Relaxed crystal structures

GdAu (Pm-3m), relaxed in PBE:
{"group": "Pm-3m", "cell": {"a": 3.647}, "sites": [["Gd", "1a", 0, 0, 0], ["Au", "1b", 0.5, 0.5, 0.5]]}

GdAu2In (Fm-3m), relaxed in PBE:
{"group": "Fm-3m", "cell": {"a": 7.061}, "sites": [["Gd", "4a", 0, 0, 0], ["In", "4b", 0.5, 0.5, 0.5], ["Au", "8c", 0.25, 0.25, 0.25]]}

GdPd2Bi (Fm-3m), relaxed in PBE:
{"group": "Fm-3m", "cell": {"a": 6.984}, "sites": [["Gd", "4a", 0, 0, 0], ["Bi", "4b", 0.5, 0.5, 0.5], ["Pd", "8c", 0.25, 0.25, 0.25]]}

GdPd2Sn (Fm-3m), relaxed in PBE:
{"group": "Fm-3m", "cell": {"a": 6.845}, "sites": [["Gd", "4a", 0, 0, 0], ["Sn", "4b", 0.5, 0.5, 0.5], ["Pd", "8c", 0.25, 0.25, 0.25]]}

Gd2Pd4InSn (P4/mmm), relaxed in PBE:
{"group": "P4/mmm", "cell": {"a": 4.844, "c": 6.846}, "sites": [["In", "1a", 0, 0, 0], ["Sn", "1d", 0.5, 0.5, 0.5], ["Gd", "1c", 0.5, 0.5, 0], ["Gd", "1b", 0, 0, 0.5], ["Pd", "4i", 0, 0.5, 0.2495]]}

GdPt2Zn (Fm-3m), relaxed in PBE:
{"group": "Fm-3m", "cell": {"a": 6.679}, "sites": [["Gd", "4a", 0, 0, 0], ["Zn", "4b", 0.5, 0.5, 0.5], ["Pt", "8c", 0.25, 0.25, 0.25]]}

ScPt2Zn (Fm-3m), no spin, relaxed in PBE:
{"group": "Fm-3m", "cell": {"a": 6.382}, "sites": [["Sc", "4a", 0, 0, 0], ["Zn", "4b", 0.5, 0.5, 0.5], ["Pt", "8c", 0.25, 0.25, 0.25]]}

GdPt2Sn (P63/mmc), relaxed in PBE:
{"group": "P6_3/mmc", "cell": {"a": 4.587, "c": 9.18}, "sites": [["Gd", "2c", "1/3", "2/3", 0.25], ["Sn", "2a", 0, 0, 0], ["Pt", "4f", "1/3", "2/3", 0.5886]]}

GdRhPdSn (F-43m), relaxed in PBE:
{"group": "F-43m", "cell": {"a": 6.77}, "sites": [["Gd", "4a", 0, 0, 0], ["Sn", "4b", 0.5, 0.5, 0.5], ["Pd", "4c", 0.25, 0.25, 0.25], ["Rh", "4d", 0.75, 0.75, 0.75]]}

Gd2RhPd3Sn2 (P-4m2), relaxed in PBE:
{"group": "P-4m2", "cell": {"a": 4.81, "c": 6.819}, "sites": [["Rh", "1a", 0, 0, 0], ["Pd", "1b", 0.5, 0.5, 0], ["Pd", "1c", 0.5, 0.5, 0.5], ["Pd", "1d", 0, 0, 0.5], ["Sn", "2g", 0, 0.5, 0.2462], ["Gd", "2g", 0, 0.5, 0.7521]]}

Gd2RhPd3Sn2 (Pn-3m), relaxed in PBE:
{"group": "Pn-3m", "origin": 2, "cell": {"a": 6.806}, "sites": [["Rh", "2a", 0.25, 0.25, 0.25], ["Gd", "4b", 0, 0, 0], ["Sn", "4c", 0.5, 0.5, 0.5], ["Pd", "6d", 0.25, 0.75, 0.75]]}

Gd2RhPd3Sn2 (R3m), relaxed in PBE:
{"group": "R3m", "cell": {"a": 4.813, "c": 23.592}, "sites": [["Rh", "3a", 0, 0, 0], ["Sn", "3a", 0, 0, 0.1242], ["Pd", "3a", 0, 0, 0.2522], ["Gd", "3a", 0, 0, 0.3746], ["Pd", "3a", 0, 0, 0.5002], ["Sn", "3a", 0, 0, 0.6262], ["Pd", "3a", 0, 0, 0.7485], ["Gd", "3a", 0, 0, 0.8762]]}
